Relaxed surfaces of Pd6PtCu (Fm-3m)

Miller indices refer to the conventional cell with roughly a = 7.8 Å. A slab's termination, or an adsorbate's site, needn't be the most stable one. Unless it was free, the lattice is the bulk crystal's, which may come from another functional.

A (111) slab with O added as an adsorbate (Cu2OPd12Pt2), relaxed in RPBE with the first 8 atoms held:
17
Lattice="5.583 0 0 -2.7915 4.835 0 0 0 21.1178" pbc="T T F"
Pd 1.405 0.811 5.868
Pd 4.179 0.811 5.868
Pt 0 3.223 5.932
Pd 2.792 3.213 5.868
Pd 0 1.612 8.169
Cu 2.792 1.612 8.169
Pd -1.396 4.029 8.169
Pd 1.396 4.029 8.169
Pd 2.792 0.009 10.424
Pd 1.404 2.413 10.424
Pd 4.18 2.413 10.424
Pt 0 0 10.525
Cu 0.001 3.223 12.567
Pd 1.371 0.791 12.784
Pd 4.213 0.791 12.784
Pd 2.792 3.252 12.784
O 2.792 1.611 13.945

A (111) slab with O added as an adsorbate (Cu2OPd12Pt2), relaxed in RPBE with the first 8 atoms held:
17
Lattice="5.583 0 0 -2.7915 4.835 0 0 0 21.1178" pbc="T T F"
Pd 1.405 0.811 5.868
Pd 4.179 0.811 5.868
Pt 0 3.223 5.932
Pd 2.792 3.213 5.868
Pd 0 1.612 8.169
Cu 2.792 1.612 8.169
Pd -1.396 4.029 8.169
Pd 1.396 4.029 8.169
Pd 1.4 2.397 10.427
Pd 4.183 2.397 10.427
Pt 2.792 4.822 10.4
Pd 0 4.806 10.508
Pd 1.428 0.816 12.75
Pd 4.155 0.816 12.75
Pd 2.792 3.256 12.679
Cu 0 3.325 12.767
O 0 1.735 13.821

A (111) slab with O added as an adsorbate (Cu2OPd12Pt2), relaxed in RPBE with the first 8 atoms held:
17
Lattice="5.583 0 0 -2.7915 4.835 0 0 0 21.1178" pbc="T T F"
Pd 1.389 0.802 5.877
Pd 4.194 0.802 5.877
Pd 2.792 3.231 5.877
Cu 0 3.223 5.972
Pt 0 0 8.169
Pd 2.792 0 8.169
Pd -1.396 2.418 8.169
Pd 1.396 2.418 8.169
Pd -0.023 1.593 10.418
Pd -1.424 4.019 10.418
Cu 2.773 1.601 10.457
Pd 1.371 4.015 10.503
Pd 1.374 0.793 12.685
Pt 0.017 3.233 12.735
Pd 4.143 0.742 12.783
Pd 2.714 3.217 12.783
O -1.348 2.445 13.923
